Relaxed point defects in KPt2Se3 (P-3m1)

Each is one defect in a periodic cell, named by the atoms that it adds and removes. Nearby atoms may have rearranged, and its site needn't be the most stable one. Unless it was free, the lattice is the bulk crystal's, which may come from another functional.

One Se vacancy (K12Pt24Se35), relaxed in r2SCAN:
71
Lattice="-11.1466 -6.4355 0 22.2933 0 0 11.1466 6.4355 13.1226" pbc="T T T"
Pt 9.299 -3.222 0
Pt 13.017 -3.225 0.014
Pt 0.008 -0.009 0.009
Pt 11.155 -0.007 0
Pt 14.874 -0.002 0.009
Se -9.236 -5.351 1.248
Se -5.606 -5.344 1.227
Se -1.814 -5.347 1.234
Se 1.822 -5.344 1.249
Se 5.629 -5.335 1.248
Se 9.255 -5.341 1.249
Se 0.004 -2.207 1.248
Se 7.44 -2.191 1.234
Se 14.879 -2.197 1.248
K 3.691 -2.162 2.564
K 11.114 -2.126 2.577
K 18.58 -2.116 2.564
K -7.417 -4.299 3.988
K -0.051 -4.433 4.057
K 7.529 -4.175 4.057
Se 12.888 -1.16 5.302
Se 1.884 -1.079 5.333
Se 5.57 -1.107 5.263
Se 16.739 -1.092 5.333
Se 20.362 -1.068 5.32
Se 7.46 2.165 5.263
Se 14.821 2.207 5.32
Se 22.311 2.289 5.302
Pt -1.863 -3.222 6.539
Pt 1.788 -3.218 6.536
Pt 5.575 -3.211 6.539
Pt 3.747 -0.011 6.538
Pt 7.477 -0.027 6.539
Pt 14.793 -0.006 6.534
Pt 18.543 0.061 6.536
Pt 22.264 0.063 6.534
Pt 5.599 3.196 6.538
Pt 9.419 -2.95 6.576
Pt 10.98 -0.247 6.576
Pt 24.193 3.194 6.559
Se 7.473 -2.153 7.749
Se 9.317 1.04 7.749
Se 12.803 1.046 7.678
Se 20.357 1.261 7.678
Se -0.042 -2.15 7.791
Se 14.886 -2.196 7.792
Se 1.914 1.077 7.792
Se 5.55 1.086 7.757
Se 16.703 1.112 7.791
K 14.826 4.271 9.085
K 29.723 4.332 9.085
K 22.376 4.243 9.183
K 11.115 2.126 10.543
K 18.579 2.182 10.543
K 3.743 2.129 10.566
Se 7.439 2.192 11.865
Se 14.868 2.187 11.882
Se 22.307 2.183 11.893
Se 9.256 5.337 11.882
Se 13.047 5.329 11.881
Se 16.683 5.333 11.865
Se 20.488 5.332 11.872
Se 24.125 5.333 11.893
Se 27.917 5.343 11.881
Pt 7.438 -0.004 13.107
Pt 18.587 0.005 13.121
Pt 5.584 3.217 13.115
Pt 9.293 3.214 13.119
Pt 13.005 3.207 13.121
Pt 16.726 3.216 13.119
Pt 14.868 6.427 13.115
